Relaxed structures: Pm-3m BaZrO3(110) on Ia-3d Y3Al5O12(110)

4 cells of BaZrO3(110) on 1 of Y3Al5O12(110), with [1-1-2] along [1-1-1]; the film is strained by +1.0% and +1.0% in the plane and −0.5% along its normal. The learned potential PET-MAD placed the film on the substrate, for up to three pairs of terminations. DFT then relaxed up to 6 Å on each side of the interface, with the rest of the substrate held and the rest of the film rigid, and the same atoms of each slab alone.

The interface (50 Al, 28 Ba, 204 O, 30 Y and 28 Zr atoms), relaxed in r2SCAN+rVV10:
340
Lattice="10.3752 0 0 -3.4584 9.7819 0 0 0 56" pbc="T T F"
O 2.892 2.296 6.942
O 6.026 1.923 7.041
Y 6.268 4.743 7.296
Al 4.393 2.214 7.708
O -0.396 4.885 7.651
O 2.365 5.058 7.719
Y 1.126 3.179 7.81
O 9.148 1.067 7.937
Al 7.525 1.707 8.03
O 2.607 8.514 8.049
Y 0.945 6.583 8.136
O 4.731 6.338 8.278
Al 4.174 7.964 8.344
O 7.456 6.003 8.389
O 7.617 3.453 8.48
O 4.798 3.785 8.47
O 1.243 1.221 9.024
O 0.262 8.615 9.014
Al -1.569 4.86 9.074
Al 3.474 4.933 9.149
Al 10.16 0.236 9.229
Al 1.756 9.605 9.268
O 5.304 8.722 9.399
O 6.725 1.007 9.491
O 4.188 1.4 9.498
O 2.338 3.563 9.836
O -0.522 6.25 9.899
O -0.543 3.616 10.028
O 2.372 6.262 10.005
Al 2.487 1.818 10.06
Y 6.206 6.728 10.134
O -2.572 8.49 10.092
Al -0.863 7.964 10.164
Y 6.189 3.144 10.295
O 4.669 4.9 10.708
O 7.504 4.935 10.737
O 9.819 0.797 10.944
O 2.14 9.021 10.959
Y 0.882 4.869 11.246
Al 9.49 2.49 11.304
Y 7.756 0.021 11.378
Al 2.604 7.348 11.353
O 2.281 1.379 11.787
O 7.802 2.295 11.775
O 4.287 7.559 11.758
O -0.493 8.421 11.877
Al 4.314 4.298 12.323
Y -2.606 9.163 12.307
Y 4.281 0.581 12.386
O 5.27 2.787 12.355
Al 7.79 5.514 12.359
O 6.797 6.979 12.385
O 0.138 3.12 12.584
O 1.591 6.662 12.584
O 2.621 3.998 12.727
O -0.892 5.784 12.727
O 6.45 0.593 13.248
O 5.654 9.189 13.248
Al 1.729 2.446 13.416
Al 6.917 2.446 13.416
Al 0 7.336 13.416
Al 5.188 7.336 13.416
O 7.383 4.298 13.584
O 4.721 5.483 13.584
O 0.837 0.893 14.105
O 0.892 8.889 14.105
O 3.321 1.771 14.248
O -1.592 8.011 14.248
O 8.508 2.062 14.416
O 3.596 7.72 14.416
Al 9.511 0.611 14.475
Y -0.865 4.28 14.475
Y 2.594 5.502 14.475
Al 2.594 9.171 14.475
O 1.263 3.517 14.936
O 0.467 6.264 14.936
O 6.025 2.625 15.104
O 6.08 7.157 15.104
Y 2.594 0 15.534
Al 4.323 2.446 15.534
Y 6.052 4.891 15.534
Al -2.594 7.336 15.534
O 3.925 4.11 15.963
O 8.18 5.672 15.963
O 9.209 0.083 16.131
O 2.895 9.699 16.131
Y 7.781 1.834 16.593
Al 0.865 3.057 16.593
Al 0.865 6.725 16.593
Y 4.323 7.948 16.593
O -0.837 3.518 16.651
O 2.567 6.264 16.651
O 4.021 1.276 16.82
O -2.292 8.506 16.82
O 1.166 1.358 16.962
O 0.563 8.424 16.962
O 7.054 3.833 17.483
O 5.05 5.949 17.483
Al 0 0 17.651
Al 5.188 0 17.651
Al -1.729 4.891 17.651
Al 3.458 4.891 17.651
O 1.867 3.833 17.819
O -0.138 5.949 17.819
O 6.354 1.358 18.34
O 5.751 8.424 18.34
O 9.209 1.276 18.483
O 2.895 8.506 18.483
Y 2.594 1.834 18.71
Al 6.052 3.057 18.71
O 4.35 3.518 18.651
O 7.754 6.264 18.651
Al 6.052 6.725 18.71
Y -0.865 7.948 18.71
O 4.021 0.083 19.172
O -2.292 9.699 19.172
O -1.263 4.11 19.34
O 2.992 5.672 19.34
Y 7.781 0 19.769
Al -0.865 2.446 19.769
Y 0.865 4.891 19.769
Al 2.594 7.336 19.769
O 0.837 2.625 20.198
O 0.892 7.157 20.198
O 6.45 3.517 20.366
O 5.654 6.264 20.366
Al 4.323 0.611 20.828
Y 4.323 4.28 20.828
Y 7.781 5.502 20.828
Al -2.594 9.171 20.828
O 3.321 2.062 20.887
O -1.592 7.72 20.887
O 8.508 1.771 21.055
O 3.596 8.011 21.055
O 6.025 0.893 21.198
O 6.08 8.889 21.198
O 2.196 4.298 21.719
O -0.467 5.483 21.719
Al 1.729 2.446 21.887
Al 6.917 2.446 21.887
Al 0 7.336 21.887
Al 5.188 7.336 21.887
O 1.263 0.593 22.055
O 0.467 9.189 22.055
O 7.822 3.998 22.575
O 4.289 5.789 22.582
O 5.325 3.133 22.719
O 6.785 6.674 22.7
O 0.123 2.811 22.907
Al 2.566 5.54 22.903
O 1.602 7.003 22.94
Y 2.594 9.146 22.948
Y 9.518 0.597 22.97
Al -0.846 4.292 22.967
O 7.383 1.35 23.375
O 4.699 8.35 23.455
O 2.608 2.257 23.564
O -0.886 7.56 23.556
Al 4.289 2.496 23.986
Y 6.099 4.895 24.002
Al -2.566 7.349 23.971
Y -0.903 9.776 23.975
O 4.666 0.808 24.369
O 2.27 4.906 24.493
O -2.982 8.989 24.489
O -0.526 4.858 24.598
Al 7.787 1.882 24.992
O 9.452 1.315 25.146
Y 0.868 3.042 25.108
Al 4.326 7.856 25.117
O 7.537 6.168 25.22
O 4.654 3.638 25.306
Y 0.886 6.666 25.284
O 2.67 8.492 25.282
O 7.458 3.544 25.366
O 4.696 6.17 25.567
Al 3.331 4.874 25.944
Al 5.065 0.129 25.971
O 1.63 1.011 26.02
Al -1.692 4.903 26.148
O 0.199 8.751 26.119
Al 0.077 0.005 26.25
O 6.691 1.113 26.162
O 5.368 8.659 26.308
O 2.497 3.38 26.686
O -0.547 3.559 26.771
O 2.3 6.024 26.845
O -0.688 6.316 26.9
Y 6.41 6.777 27.13
O 4.437 1.286 27.249
Al 2.725 1.724 27.24
Y 6.004 3.184 27.192
O -2.496 8.462 27.337
Al -0.789 8 27.411
O 7.384 4.898 27.54
Y 7.619 0.03 27.744
O 9.751 0.832 27.845
Al 9.307 2.542 28.044
O 7.571 2.123 28.581
O 4.521 4.032 28.677
Ba 1.548 4.59 28.737
O 2.173 1.552 28.908
O -0.169 8.079 29.104
O 2.687 9.09 29.147
O 5.712 6.838 29.19
O -0.732 3.589 29.409
Ba 4.697 1.664 30.18
Zr 4.852 5.282 30.213
Ba -2.044 6.321 30.164
Zr 1.539 7.789 30.255
Zr 1.104 0.614 30.359
O 2.993 6.409 30.355
Zr 8.173 2.882 30.598
O 6.609 4.179 30.575
Ba 4.854 8.801 30.699
O 9.732 1.301 30.807
O -2.771 8.677 31.447
O 7.115 1.477 31.661
O 3.97 3.971 31.744
O 0.321 6.565 31.652
O 2.233 1.384 31.79
O 1.954 8.928 31.848
O 5.537 6.492 31.946
O 8.942 3.972 32.079
Zr 3.057 2.871 33.209
Zr -0.349 5.303 33.207
Ba 3.058 6.429 33.245
Zr 6.454 0.424 33.303
O 1.344 4.073 33.342
Ba 6.457 4.12 33.327
O -2.127 6.51 33.345
Zr 6.563 7.658 33.273
Ba -0.419 8.925 33.317
O 4.813 9.002 33.268
O 4.748 1.608 33.359
Ba -0.387 1.703 33.442
O 2.188 1.622 34.739
O 7.375 1.622 34.739
O -1.271 4.067 34.739
O 3.917 4.067 34.739
O 0.459 6.513 34.739
O 5.646 6.513 34.739
O -3 8.958 34.739
O 2.188 8.958 34.739
Zr 1.323 0.399 36.214
O -0.406 1.622 36.214
Ba 4.782 1.622 36.214
Zr 8.24 2.845 36.214
Ba 1.323 4.067 36.214
O 6.511 4.067 36.214
Zr 4.782 5.29 36.214
Ba -2.135 6.513 36.214
O 3.052 6.513 36.214
Zr 1.323 7.736 36.214
O -0.406 8.958 36.214
Ba 4.782 8.958 36.214
O 2.188 1.622 37.689
O 7.375 1.622 37.689
O -1.271 4.067 37.689
O 3.917 4.067 37.689
O 0.459 6.513 37.689
O 5.646 6.513 37.689
O -3 8.958 37.689
O 2.188 8.958 37.689
Zr 6.511 0.399 39.165
Ba -0.406 1.622 39.165
O 4.782 1.622 39.165
Zr 3.052 2.845 39.165
O 1.323 4.067 39.165
Ba 6.511 4.067 39.165
Zr -0.406 5.29 39.165
O -2.135 6.513 39.165
Ba 3.052 6.513 39.165
Zr 6.511 7.736 39.165
Ba -0.406 8.958 39.165
O 4.782 8.958 39.165
O 2.188 1.622 40.64
O 7.375 1.622 40.64
O -1.271 4.067 40.64
O 3.917 4.067 40.64
O 0.459 6.513 40.64
O 5.646 6.513 40.64
O -3 8.958 40.64
O 2.188 8.958 40.64
Zr 1.323 0.399 42.115
O -0.406 1.622 42.115
Ba 4.782 1.622 42.115
Zr 8.24 2.845 42.115
Ba 1.323 4.067 42.115
O 6.511 4.067 42.115
Zr 4.782 5.29 42.115
Ba -2.135 6.513 42.115
O 3.052 6.513 42.115
Zr 1.323 7.736 42.115
O -0.406 8.958 42.115
Ba 4.782 8.958 42.115
O 2.188 1.622 43.59
O 7.375 1.622 43.59
O -1.271 4.067 43.59
O 3.917 4.067 43.59
O 0.459 6.513 43.59
O 5.646 6.513 43.59
O -3 8.958 43.59
O 2.188 8.958 43.59
Ba -0.402 1.629 45.031
Ba 6.515 4.075 45.031
Ba 3.057 6.52 45.031
Ba -0.402 8.965 45.031
Zr 6.529 0.429 45.081
O 4.774 1.611 45.078
Zr 3.071 2.874 45.081
O 1.315 4.057 45.078
Zr -0.388 5.32 45.081
O -2.143 6.502 45.078
Zr 6.529 7.765 45.081
O 4.774 8.948 45.078
O 2.068 1.449 46.332
O 8.985 3.895 46.332
O 5.526 6.34 46.332
O 2.068 8.786 46.332
O 7.267 1.47 46.704
O 3.808 3.916 46.704
O 0.35 6.361 46.704
O -3.108 8.807 46.704
Zr 1.452 0.58 47.977
Zr 8.369 3.026 47.977
Zr 4.91 5.471 47.977
Zr 1.452 7.916 47.977
O -0.495 1.496 48.074
Ba 4.804 1.657 48.074
O 6.421 3.941 48.074
Ba 1.345 4.103 48.074
O 2.963 6.387 48.074
Ba -2.113 6.548 48.074
O -0.495 8.832 48.074
Ba 4.804 8.994 48.074
O 2.366 1.879 49.051
O -1.092 4.325 49.051
O 5.824 6.77 49.051
O 2.366 9.216 49.051

The strained slab of Pm-3m BaZrO3(110) alone (28 Ba, 84 O and 28 Zr atoms), relaxed in r2SCAN+rVV10:
140
Lattice="10.3752 0 0 -3.4584 9.7819 0 0 0 33.6" pbc="T T F"
O 2.357 1.875 6.919
O -1.102 4.32 6.918
O 5.815 6.765 6.918
O 2.357 9.211 6.918
O -0.498 1.504 7.904
Ba 4.8 1.662 7.882
O 6.418 3.949 7.905
Ba 1.342 4.108 7.882
O 2.96 6.396 7.905
Ba -2.117 6.553 7.881
O -0.499 8.84 7.904
Ba 4.8 8.998 7.881
Zr 1.443 0.582 7.998
Zr 8.36 3.027 7.999
Zr 4.901 5.472 7.999
Zr 1.443 7.918 7.999
O 7.263 1.476 9.26
O 3.804 3.921 9.26
O 0.346 6.367 9.26
O -3.113 8.812 9.26
O 2.063 1.457 9.64
O 8.979 3.903 9.64
O 5.521 6.348 9.64
O 2.061 8.794 9.64
Zr 6.526 0.434 10.886
Ba -0.404 1.638 10.938
O 4.772 1.621 10.892
Zr 3.067 2.88 10.886
O 1.313 4.066 10.891
Ba 6.512 4.083 10.938
Zr -0.391 5.325 10.886
O -2.145 6.512 10.892
Ba 3.054 6.53 10.938
Zr 6.526 7.77 10.886
Ba -0.405 8.974 10.938
O 4.771 8.957 10.891
O 2.185 1.631 12.375
O 7.372 1.631 12.375
O -1.274 4.076 12.375
O 3.914 4.076 12.375
O 0.456 6.521 12.375
O 5.643 6.521 12.375
O -3.003 8.967 12.375
O 2.185 8.967 12.375
Zr 1.32 0.408 13.85
O -0.409 1.631 13.85
Ba 4.779 1.631 13.85
Zr 8.237 2.853 13.85
Ba 1.32 4.076 13.85
O 6.508 4.076 13.85
Zr 4.779 5.299 13.85
Ba -2.138 6.521 13.85
O 3.049 6.521 13.85
Zr 1.32 7.744 13.85
O -0.409 8.967 13.85
Ba 4.779 8.967 13.85
O 2.185 1.631 15.325
O 7.372 1.631 15.325
O -1.274 4.076 15.325
O 3.914 4.076 15.325
O 0.456 6.521 15.325
O 5.643 6.521 15.325
O -3.003 8.967 15.325
O 2.185 8.967 15.325
Zr 6.508 0.408 16.801
Ba -0.409 1.631 16.801
O 4.779 1.631 16.801
Zr 3.049 2.853 16.801
O 1.32 4.076 16.801
Ba 6.508 4.076 16.801
Zr -0.409 5.299 16.801
O -2.138 6.521 16.801
Ba 3.049 6.521 16.801
Zr 6.508 7.744 16.801
Ba -0.409 8.967 16.801
O 4.779 8.967 16.801
O 2.185 1.631 18.276
O 7.372 1.631 18.276
O -1.274 4.076 18.276
O 3.914 4.076 18.276
O 0.456 6.521 18.276
O 5.643 6.521 18.276
O -3.003 8.967 18.276
O 2.185 8.967 18.276
Zr 1.32 0.408 19.751
O -0.409 1.631 19.751
Ba 4.779 1.631 19.751
Zr 8.237 2.853 19.751
Ba 1.32 4.076 19.751
O 6.508 4.076 19.751
Zr 4.779 5.299 19.751
Ba -2.138 6.521 19.751
O 3.049 6.521 19.751
Zr 1.32 7.744 19.751
O -0.409 8.967 19.751
Ba 4.779 8.967 19.751
O 2.185 1.631 21.227
O 7.372 1.631 21.227
O -1.274 4.076 21.227
O 3.914 4.076 21.227
O 0.456 6.521 21.227
O 5.643 6.521 21.227
O -3.003 8.967 21.227
O 2.185 8.967 21.227
Zr 6.526 0.437 22.718
Ba -0.405 1.638 22.667
O 4.771 1.62 22.714
Zr 3.068 2.883 22.718
O 1.312 4.065 22.714
Ba 6.512 4.083 22.667
Zr -0.391 5.328 22.718
O -2.146 6.511 22.714
Ba 3.054 6.529 22.667
Zr 6.526 7.774 22.718
Ba -0.405 8.974 22.667
O 4.771 8.956 22.714
O 2.065 1.458 23.968
O 8.982 3.903 23.968
O 5.523 6.349 23.968
O 2.065 8.794 23.968
O 7.264 1.479 24.34
O 3.805 3.924 24.34
O 0.347 6.37 24.34
O -3.111 8.815 24.34
Zr 1.449 0.589 25.613
Zr 8.366 3.034 25.613
Zr 4.907 5.479 25.613
Zr 1.449 7.925 25.613
O -0.498 1.504 25.71
Ba 4.801 1.666 25.71
O 6.419 3.95 25.71
Ba 1.342 4.112 25.71
O 2.96 6.395 25.71
Ba -2.116 6.557 25.71
O -0.498 8.841 25.71
Ba 4.801 9.002 25.71
O 2.363 1.888 26.687
O -1.095 4.333 26.687
O 5.821 6.779 26.687
O 2.363 9.224 26.687
